Relaxed surfaces of BeTe (F-43m)

Miller indices refer to the conventional cell with roughly a = 5.6 Å. A slab's termination, or an adsorbate's site, needn't be the most stable one. Unless it was free, the lattice is the bulk crystal's, which may come from another functional.

A (110) slab (8 Be and 8 Te atoms), relaxed in r2SCAN:
16
Lattice="3.984 0 0 0 5.6343 0 0 0 28.2041" pbc="T T F"
Te 1.992 1.448 6.935
Be 0 0.33 7.567
Be 1.992 2.741 9.026
Te 0 4.159 9.106
Te 1.992 1.36 11.079
Be 0 5.574 11.118
Be 1.992 2.756 13.089
Te 0 4.169 13.111
Te 1.992 1.352 15.093
Be 0 5.573 15.115
Be 1.992 2.757 17.086
Te 0 4.177 17.125
Te 1.992 1.342 19.098
Be 0 5.558 19.178
Be 1.992 3.148 20.638
Te 0 4.266 21.269

A (110) slab (11 Be and 11 Te atoms), relaxed in r2SCAN with the first 6 atoms held:
22
Lattice="3.984 0 0 0 5.6343 0 0 0 34.1801" pbc="T T F"
Be 0 0 15.098
Te 1.992 1.409 15.098
Be 1.992 2.817 17.09
Te 0 4.226 17.09
Be 0 0 19.082
Te 1.992 1.409 19.082
Te 1.992 1.499 6.929
Be 0 0.376 7.55
Be 1.992 2.792 9.02
Te 0 4.209 9.097
Te 1.992 1.413 11.074
Be 0 5.628 11.106
Be 1.992 2.81 13.087
Te 0 4.224 13.099
Be 1.992 2.81 21.093
Te 0 4.224 21.081
Te 1.992 1.413 23.106
Be 0 5.628 23.074
Te 0 4.209 25.084
Be 1.992 2.792 25.16
Be 0 0.376 26.63
Te 1.992 1.499 27.251
